Relaxed structures: Pbcn W2C(010) on Ima2 Ca2Ga2O5(010)

3 cells of W2C(010) on 1 of Ca2Ga2O5(010), with [001] along [001]; the film is strained by +3.3% and +2.9% in the plane and −3.1% along its normal. The learned potential PET-MAD placed the film on the substrate, for up to three pairs of terminations. DFT then relaxed up to 6 Å on each side of the interface, with the rest of the substrate held and the rest of the film rigid, and the same atoms of each slab alone.

The interface (24 C, 28 Ca, 28 Ga, 70 O and 48 W atoms), relaxed in r2SCAN+rVV10:
198
Lattice="5.3456 0 0 0 14.5744 0 0 0 44.8" pbc="T T F"
O 4.294 7.371 7.116
O 4.292 14.496 7.116
O 0.68 10.931 7.511
O 2.547 2.04 7.79
O 2.545 5.252 7.789
Ca 0.135 1.558 7.993
Ca 0.135 5.734 7.994
Ga 2.343 10.93 8.101
Ga 2.946 0.212 8.292
Ga 2.948 7.081 8.294
Ca 5.263 8.989 8.301
Ca 5.263 12.876 8.298
Ga 2.386 3.646 8.608
O 3.023 9.388 8.658
O 3.023 12.471 8.658
O 0.476 3.645 8.883
O 1.366 0.091 9.368
O 1.368 7.196 9.374
O 4.041 0.398 9.815
O 4.044 6.891 9.816
O 3.253 3.644 10.297
Ga 5.131 3.643 10.61
O 0.219 9.327 10.627
O 0.214 12.536 10.625
Ca 2.695 8.833 10.842
Ca 2.697 13.03 10.841
Ga 0.078 7.297 11.003
Ga 0.078 14.568 11.002
Ca 2.647 1.607 11.201
Ca 2.647 5.682 11.2
O 0.302 2.079 11.409
O 0.3 5.208 11.411
Ga 5.162 10.932 11.401
O 3.288 10.931 11.696
O 1.402 7.5 12.428
O 4.075 7.5 12.376
O 1.402 14.361 12.428
O 4.075 14.361 12.376
O 0.63 10.931 13.108
O 2.922 2.052 13.401
O 2.922 5.235 13.401
Ga 2.505 10.931 13.405
Ca 0.016 1.56 13.646
Ca 0.016 5.727 13.646
Ga 2.751 0 13.794
Ga 2.751 7.287 13.794
Ca 0.016 8.848 13.943
Ca 0.016 13.014 13.943
Ga 2.505 3.644 14.184
O 2.922 9.339 14.188
O 2.922 12.522 14.188
O 0.63 3.644 14.481
O 1.402 0.213 15.161
O 4.075 0.213 15.213
O 1.402 7.074 15.161
O 4.075 7.074 15.213
O 3.303 3.644 15.893
Ga 5.178 3.644 16.19
O 0.249 9.339 16.186
O 0.249 12.522 16.186
Ca 2.688 8.848 16.431
Ca 2.688 13.014 16.431
Ga 0.078 0 16.579
Ga 0.078 7.287 16.579
Ca 2.688 1.56 16.727
Ca 2.688 5.727 16.727
O 0.249 2.052 16.973
O 0.249 5.235 16.973
Ga 5.178 10.931 16.969
O 3.303 10.931 17.266
O 4.075 7.5 17.946
O 4.075 14.361 17.946
O 1.402 7.5 17.998
O 1.402 14.361 17.998
O 0.63 10.931 18.678
O 2.922 2.052 18.971
O 2.922 5.235 18.971
Ga 2.505 10.931 18.975
Ca 0.016 1.56 19.216
Ca 0.016 5.727 19.216
Ga 2.751 0 19.364
Ga 2.751 7.287 19.364
Ca 0.016 8.848 19.513
Ca 0.016 13.014 19.513
Ga 2.505 3.644 19.754
O 2.922 9.339 19.758
O 2.922 12.522 19.758
O 0.63 3.644 20.051
O 1.429 0.176 20.732
O 4.102 0.232 20.727
O 4.113 7.061 20.736
O 1.458 6.968 20.824
O 3.316 3.72 21.439
Ga 5.168 3.701 21.737
O 0.316 9.225 21.736
O 0.168 12.529 21.846
Ca 2.654 8.712 21.951
Ga 0.089 0.204 22.078
Ca 2.756 13.047 22.052
Ga 0.045 7.185 22.151
Ca 2.705 1.672 22.371
O 0.339 2.128 22.445
Ga 5.169 10.833 22.376
O 0.224 5.237 22.64
Ca 2.693 5.631 22.583
O 3.332 10.71 22.731
O 4.062 0.038 23.414
O 3.975 7.47 23.451
O 1.385 14.535 23.559
O 1.364 7.458 23.794
O 0.684 10.833 24.072
O 3.232 2.596 24.322
Ga 2.494 10.909 24.422
Ca 5.332 12.947 24.455
O 3.054 12.588 24.599
Ca 5.311 1.654 24.677
Ca 5.206 8.901 24.769
Ca 0.123 5.622 24.932
Ga 2.728 14.441 24.95
O 2.918 5.366 25.122
Ga 2.714 7.375 25.163
O 0.706 3.595 25.548
O 3.036 9.552 25.534
Ga 2.687 3.524 25.763
O 4.401 7.228 26.115
O 4.909 14.325 26.207
C 1.737 7.054 27.127
C 1.637 11.772 27.233
C 1.745 1.901 27.349
W 3.38 0.699 27.409
W 3.302 5.725 27.445
W 0.164 3.261 27.457
W 3.209 10.413 27.479
W 0.113 13.071 27.605
W 0.084 8.126 27.71
C 4.427 2.001 28.731
W 2.72 3.306 28.663
W 0.893 5.51 28.671
W 0.78 10.431 28.735
C 4.356 11.681 28.694
W 2.623 13.015 28.72
C 4.371 6.772 28.814
W 2.596 8.179 28.82
W 0.861 0.784 28.876
W 3.514 0.867 30.315
W 5.299 3.166 30.348
C 1.723 4.403 30.253
C 1.68 9.33 30.308
W 3.485 10.59 30.334
W 5.281 12.826 30.347
C 1.756 14.113 30.295
W 3.445 5.699 30.351
W 5.273 7.975 30.355
W 2.616 3.154 31.718
C 4.38 4.438 31.742
W 0.843 5.666 31.734
W 2.607 8.047 31.746
C 4.389 9.294 31.74
W 2.627 12.901 31.743
C 4.395 14.15 31.737
W 0.836 0.813 31.753
W 0.805 10.552 31.75
W 3.489 0.746 33.273
C 1.718 2.003 33.261
W 5.295 3.262 33.276
W 3.489 5.604 33.273
C 1.718 6.862 33.261
W 5.295 8.12 33.276
W 3.489 10.462 33.273
C 1.718 11.72 33.261
W 5.295 12.978 33.276
W 0.827 0.73 34.676
C 4.393 2.002 34.704
W 2.611 3.274 34.676
W 0.827 5.588 34.676
C 4.393 6.86 34.704
W 2.611 8.132 34.676
W 0.827 10.446 34.676
C 4.393 11.718 34.704
W 2.611 12.99 34.676
C 1.723 4.433 36.231
C 1.723 9.291 36.231
C 1.723 14.149 36.231
W 3.462 0.91 36.268
W 5.332 3.09 36.272
W 3.462 5.768 36.268
W 5.332 7.948 36.272
W 3.462 10.627 36.268
W 5.332 12.806 36.272
W 0.633 0.839 37.41
W 2.815 3.163 37.408
W 0.633 5.697 37.41
W 2.815 8.021 37.408
W 0.633 10.555 37.41
W 2.815 12.879 37.408
C 4.394 4.431 37.711
C 4.394 9.289 37.711
C 4.394 14.147 37.711

The strained slab of Pbcn W2C(010) alone (24 C and 48 W atoms), relaxed in r2SCAN+rVV10:
72
Lattice="5.3456 0 0 0 14.5744 0 0 0 24" pbc="T T F"
C 1.748 1.952 6.783
C 1.748 6.81 6.783
C 1.748 11.668 6.783
W 3.33 0.669 7.093
W 0.165 3.235 7.093
W 3.33 5.527 7.093
W 0.165 8.094 7.093
W 3.33 10.385 7.093
W 0.165 12.952 7.093
W 0.823 0.628 8.214
C 4.42 1.952 8.232
W 2.672 3.276 8.214
W 0.823 5.487 8.214
C 4.42 6.81 8.232
W 2.672 8.134 8.214
W 0.823 10.345 8.214
C 4.42 11.668 8.232
W 2.672 12.992 8.214
W 3.546 0.827 9.828
W 5.295 3.077 9.827
C 1.747 4.381 9.765
W 3.546 5.686 9.828
W 5.295 7.935 9.827
C 1.747 9.239 9.765
W 3.546 10.544 9.828
W 5.295 12.793 9.827
C 1.747 14.098 9.765
W 0.856 0.773 11.226
W 2.639 3.131 11.226
C 4.42 4.381 11.233
W 0.856 5.631 11.226
W 2.639 7.989 11.226
C 4.42 9.239 11.233
W 0.856 10.49 11.226
W 2.639 12.847 11.226
C 4.42 14.097 11.233
W 3.517 0.695 12.762
C 1.747 1.952 12.75
W 5.323 3.211 12.765
W 3.517 5.553 12.762
C 1.747 6.811 12.75
W 5.323 8.069 12.765
W 3.517 10.411 12.762
C 1.747 11.669 12.75
W 5.323 12.927 12.765
W 0.855 0.679 14.165
C 4.422 1.951 14.193
W 2.639 3.223 14.165
W 0.855 5.537 14.165
C 4.422 6.809 14.193
W 2.639 8.081 14.165
W 0.855 10.395 14.165
C 4.422 11.667 14.193
W 2.639 12.939 14.165
C 1.751 4.382 15.72
C 1.751 9.24 15.72
C 1.751 14.098 15.72
W 3.49 0.859 15.757
W 0.015 3.039 15.761
W 3.49 5.717 15.757
W 0.015 7.897 15.761
W 3.49 10.575 15.757
W 0.015 12.755 15.761
W 0.662 0.788 16.899
W 2.844 3.112 16.897
W 0.662 5.646 16.899
W 2.844 7.97 16.897
W 0.662 10.504 16.899
W 2.844 12.828 16.897
C 4.423 4.38 17.2
C 4.423 9.238 17.2
C 4.423 14.096 17.2

The interface (24 C, 28 Ca, 28 Ga, 70 O and 48 W atoms), relaxed in r2SCAN+rVV10:
198
Lattice="5.3456 0 0 0 14.5744 0 0 0 44.8" pbc="T T F"
O 4.321 14.499 6.944
O 0.966 7.349 7.009
O 0.661 10.903 7.331
O 2.605 2.127 7.557
O 2.974 5.313 7.645
Ca 0.232 1.568 7.797
Ga 2.335 10.752 7.832
Ca 5.219 5.728 7.974
Ga 3.002 0.343 8.084
Ga 2.431 7.142 8.088
Ca 5.245 8.951 8.123
Ca 5.266 12.844 8.126
O 2.944 9.092 8.226
Ga 2.473 3.733 8.404
O 3.184 12.1 8.576
O 0.593 3.687 8.717
O 1.438 0.03 9.063
O 4.076 7.094 9.437
O 4.079 0.369 9.635
O 1.45 6.929 9.657
O 3.296 3.6 10.1
Ga 5.17 3.606 10.434
O 0.281 9.372 10.404
O 0.256 12.562 10.472
Ca 2.703 12.98 10.598
Ca 2.694 8.796 10.659
Ga 0.06 7.274 10.852
Ga 0.077 14.538 10.868
Ca 2.679 1.587 11.047
Ca 2.76 5.681 11.033
O 0.342 2.029 11.206
Ga 5.182 10.939 11.229
O 0.127 5.17 11.294
O 3.311 10.913 11.542
O 4.075 7.5 12.219
O 4.075 14.361 12.219
O 1.402 7.5 12.272
O 1.402 14.361 12.272
O 0.63 10.931 12.951
O 2.922 2.052 13.244
O 2.922 5.235 13.244
Ga 2.505 10.931 13.249
Ca 0.016 1.56 13.49
Ca 0.016 5.727 13.49
Ga 2.751 0 13.638
Ga 2.751 7.287 13.638
Ca 0.016 8.848 13.786
Ca 0.016 13.014 13.786
Ga 2.505 3.644 14.027
O 2.922 9.339 14.031
O 2.922 12.522 14.031
O 0.63 3.644 14.325
O 1.402 0.213 15.004
O 1.402 7.074 15.004
O 4.075 0.213 15.057
O 4.075 7.074 15.057
O 3.303 3.644 15.736
Ga 5.178 3.644 16.034
O 0.249 9.339 16.029
O 0.249 12.522 16.029
Ca 2.688 8.848 16.275
Ca 2.688 13.014 16.275
Ga 0.078 0 16.423
Ga 0.078 7.287 16.423
Ca 2.688 1.56 16.571
Ca 2.688 5.727 16.571
O 0.249 2.052 16.816
O 0.249 5.235 16.816
Ga 5.178 10.931 16.812
O 3.303 10.931 17.11
O 1.402 7.5 17.842
O 4.075 7.5 17.789
O 1.402 14.361 17.842
O 4.075 14.361 17.789
O 0.63 10.931 18.521
O 2.922 2.052 18.814
O 2.922 5.235 18.814
Ga 2.505 10.931 18.819
Ca 0.016 1.56 19.06
Ca 0.016 5.727 19.06
Ga 2.751 0 19.208
Ga 2.751 7.287 19.208
Ca 0.016 8.848 19.356
Ca 0.016 13.014 19.356
Ga 2.505 3.644 19.597
O 2.922 9.339 19.601
O 2.922 12.522 19.601
O 0.63 3.644 19.895
O 1.323 0.231 20.457
O 4.13 7.069 20.556
O 4.035 0.191 20.747
O 1.443 7.08 20.661
O 3.342 3.681 21.263
Ga 5.194 3.639 21.636
O 0.312 9.357 21.607
O 0.084 12.521 21.595
Ca 2.631 8.9 21.787
Ca 2.887 12.868 21.802
Ca 2.606 1.643 21.933
Ga 0.159 0 22.048
Ga 0.038 7.254 22.036
Ca 2.694 5.678 22.151
O 0.255 2.047 22.435
O 0.23 5.233 22.434
Ga 5.242 10.919 22.436
O 3.398 10.819 22.9
O 1.78 14.305 23.041
O 3.894 7.645 23.154
O 1.193 7.425 23.689
O 4.522 14.315 23.764
O 0.788 11.014 24.061
O 2.801 2.092 24.177
Ga 2.908 0.238 24.439
O 3.054 5.221 24.387
Ga 2.788 7.205 24.618
Ga 2.568 10.781 24.591
Ca 0.038 5.557 24.83
Ca 0.405 1.79 24.892
Ca 5.341 9.033 25.078
Ca 0.17 12.838 25.203
Ga 2.957 3.549 25.44
O 2.314 9.19 25.516
O 3.393 12.048 25.594
O 1.086 3.794 25.742
O 1.705 14.391 25.699
O 4.167 7.323 25.791
C 0.128 10.647 27.313
C 5.309 1.061 27.429
C 0.126 5.784 27.535
W 1.774 9.458 27.637
W 3.804 11.851 27.617
W 1.651 4.496 27.665
W 3.886 7.041 27.718
W 1.612 14.408 27.681
W 3.748 2.276 27.753
W 0.982 12.024 28.815
W 4.469 14.179 28.824
W 0.959 2.269 28.947
C 2.76 5.796 28.926
W 1.071 7.156 28.859
W 4.576 9.357 28.871
C 2.771 10.679 28.918
C 2.732 0.961 28.959
W 4.502 4.525 28.959
C 0.112 8.249 30.425
C 0.066 13.103 30.407
C 0.06 3.384 30.465
W 1.849 4.707 30.52
W 3.657 6.964 30.539
W 1.878 9.569 30.508
W 3.642 11.812 30.503
W 1.841 14.384 30.53
W 3.627 2.062 30.552
W 0.969 2.147 31.918
C 2.747 3.401 31.911
W 4.533 4.633 31.922
W 0.971 6.997 31.897
C 2.744 8.262 31.91
W 4.54 9.504 31.883
W 0.966 11.842 31.875
C 2.752 13.098 31.908
W 4.533 14.357 31.891
C 0.076 0.962 33.425
W 3.652 2.221 33.44
W 1.846 4.563 33.437
C 0.076 5.82 33.425
W 3.652 7.079 33.44
W 1.846 9.421 33.437
C 0.076 10.678 33.425
W 3.652 11.937 33.44
W 1.846 14.279 33.437
W 0.968 2.232 34.84
W 4.53 4.547 34.84
W 0.968 7.091 34.84
W 4.53 9.405 34.84
W 0.968 11.949 34.84
W 4.53 14.263 34.84
C 2.751 0.961 34.868
C 2.751 5.819 34.868
C 2.751 10.677 34.868
W 3.69 2.048 36.436
C 0.08 3.391 36.395
W 1.819 4.727 36.432
W 3.69 6.907 36.436
C 0.08 8.249 36.395
W 1.819 9.585 36.432
W 3.69 11.765 36.436
C 0.08 13.108 36.395
W 1.819 14.444 36.432
W 1.173 2.122 37.572
W 4.336 4.655 37.575
W 1.173 6.98 37.572
W 4.336 9.514 37.575
W 1.173 11.838 37.572
W 4.336 14.372 37.575
C 2.752 3.39 37.875
C 2.752 8.248 37.875
C 2.752 13.106 37.875

The interface (24 C, 28 Ca, 28 Ga, 70 O and 48 W atoms), relaxed in r2SCAN+rVV10:
198
Lattice="5.3456 0 0 0 14.5744 0 0 0 44.8" pbc="T T F"
O 1.135 7.356 7.109
O 1.134 14.507 7.11
O 0.627 10.93 7.511
O 3.067 2.041 7.739
O 3.063 5.251 7.736
Ga 2.344 10.927 7.927
Ca 5.335 1.585 8.042
Ca 5.335 5.705 8.034
Ga 2.546 0.203 8.22
Ga 2.546 7.092 8.221
Ca 5.325 8.951 8.232
Ca 5.324 12.91 8.232
O 3.025 9.343 8.431
O 3.023 12.51 8.432
Ga 2.588 3.647 8.472
O 0.711 3.646 8.818
O 4.104 0.163 9.428
O 4.104 7.12 9.431
O 1.469 0.322 9.745
O 1.469 6.966 9.745
O 3.329 3.645 10.208
Ga 5.196 3.645 10.53
O 0.266 9.338 10.536
O 0.263 12.525 10.536
Ca 2.705 8.831 10.743
Ca 2.707 13.031 10.74
Ga 0.074 7.301 10.951
Ga 0.074 14.561 10.953
Ca 2.735 1.608 11.135
Ca 2.733 5.681 11.135
Ga 5.187 10.931 11.326
O 0.163 2.063 11.354
O 0.165 5.223 11.357
O 3.307 10.931 11.625
O 4.075 7.5 12.315
O 4.075 14.361 12.315
O 1.402 7.5 12.368
O 1.402 14.361 12.368
O 0.63 10.931 13.047
O 2.922 2.052 13.341
O 2.922 5.235 13.341
Ga 2.505 10.931 13.345
Ca 0.016 1.56 13.586
Ca 0.016 5.727 13.586
Ga 2.751 0 13.734
Ga 2.751 7.287 13.734
Ca 0.016 8.848 13.882
Ca 0.016 13.014 13.882
Ga 2.505 3.644 14.123
O 2.922 9.339 14.128
O 2.922 12.522 14.128
O 0.63 3.644 14.421
O 1.402 0.213 15.1
O 1.402 7.074 15.1
O 4.075 0.213 15.153
O 4.075 7.074 15.153
O 3.303 3.644 15.832
Ga 5.178 3.644 16.13
O 0.249 9.339 16.126
O 0.249 12.522 16.126
Ca 2.688 8.848 16.371
Ca 2.688 13.014 16.371
Ga 0.078 0 16.519
Ga 0.078 7.287 16.519
Ca 2.688 1.56 16.667
Ca 2.688 5.727 16.667
O 0.249 2.052 16.913
O 0.249 5.235 16.913
Ga 5.178 10.931 16.908
O 3.303 10.931 17.206
O 1.402 7.5 17.938
O 4.075 7.5 17.885
O 1.402 14.361 17.938
O 4.075 14.361 17.885
O 0.63 10.931 18.617
O 2.922 2.052 18.911
O 2.922 5.235 18.911
Ga 2.505 10.931 18.915
Ca 0.016 1.56 19.156
Ca 0.016 5.727 19.156
Ga 2.751 0 19.304
Ga 2.751 7.287 19.304
Ca 0.016 8.848 19.452
Ca 0.016 13.014 19.452
Ga 2.505 3.644 19.694
O 2.922 9.339 19.698
O 2.922 12.522 19.698
O 0.63 3.644 19.991
O 1.362 0.265 20.59
O 4.084 7.019 20.695
O 1.427 7.09 20.684
O 4.084 0.225 20.772
O 3.304 3.588 21.392
Ga 5.155 3.604 21.675
O 0.314 12.541 21.651
O 0.06 9.225 21.791
Ca 2.651 13.244 21.84
Ga 0.113 0.305 22.034
Ga 0.088 7.075 22.047
Ca 2.776 8.772 22.007
Ca 2.676 5.601 22.347
Ga 5.193 10.943 22.266
O 0.329 5.146 22.454
O 0.22 2.132 22.687
O 3.399 11.272 22.758
Ca 2.654 2.104 23.082
O 4.058 7.173 23.407
O 1.33 14.368 23.376
O 1.394 7.309 23.508
O 3.94 0.055 23.733
O 0.708 10.91 23.988
O 3.225 4.165 24.226
Ga 2.503 10.965 24.365
Ca 5.074 12.838 24.404
Ca 5.276 8.868 24.525
O 3.03 9.274 24.52
Ca 5.147 5.569 24.7
Ga 2.683 7.462 24.93
Ga 2.479 14.295 24.896
Ca 5.3 1.556 25.178
O 2.391 1.555 25.464
O 2.999 12.367 25.479
O 0.572 3.67 25.611
O 0.906 13.94 25.83
Ga 2.528 4.255 25.899
O 0.95 7.724 26.192
C 4.212 5.473 27.307
C 4.368 10.217 27.271
C 4.229 0.511 27.375
W 2.545 6.593 27.414
W 2.66 1.745 27.526
W 0.426 4.181 27.53
W 2.8 11.551 27.525
W 0.533 8.928 27.655
W 0.496 13.901 27.687
W 3.272 4.04 28.691
W 5.128 1.852 28.839
C 1.512 5.396 28.808
W 3.359 9.006 28.771
C 1.621 10.331 28.756
W 5.19 11.579 28.795
W 3.328 13.803 28.839
C 1.587 0.592 28.855
W 5.042 6.656 28.886
C 4.199 3.014 30.332
C 4.189 7.878 30.341
W 2.459 1.689 30.435
W 0.631 4.264 30.412
W 2.426 6.549 30.352
W 0.681 9.163 30.404
W 2.477 11.384 30.394
C 4.27 12.671 30.358
W 0.689 13.995 30.462
W 5.111 1.742 31.8
C 1.552 2.986 31.803
W 3.329 4.253 31.781
W 5.104 6.599 31.787
C 1.555 7.83 31.79
W 3.318 9.095 31.792
W 5.148 11.439 31.807
C 1.576 12.674 31.809
W 3.353 13.931 31.813
C 4.227 0.555 33.321
W 2.458 1.813 33.336
W 0.652 4.156 33.333
C 4.227 5.413 33.321
W 2.458 6.671 33.336
W 0.652 9.014 33.333
C 4.227 10.271 33.321
W 2.458 11.53 33.336
W 0.652 13.872 33.333
W 5.119 1.825 34.736
W 3.335 4.139 34.736
W 5.119 6.683 34.736
W 3.335 8.997 34.736
W 5.119 11.541 34.736
W 3.335 13.855 34.736
C 1.556 0.553 34.764
C 1.556 5.412 34.764
C 1.556 10.27 34.764
W 2.495 1.641 36.332
C 4.231 2.984 36.291
W 0.625 4.32 36.328
W 2.495 6.499 36.332
C 4.231 7.842 36.291
W 0.625 9.178 36.328
W 2.495 11.357 36.332
C 4.231 12.7 36.291
W 0.625 14.036 36.328
W 5.324 1.714 37.468
W 3.142 4.248 37.471
W 5.324 6.572 37.468
W 3.142 9.106 37.471
W 5.324 11.431 37.468
W 3.142 13.964 37.471
C 1.557 2.982 37.771
C 1.557 7.841 37.771
C 1.557 12.699 37.771
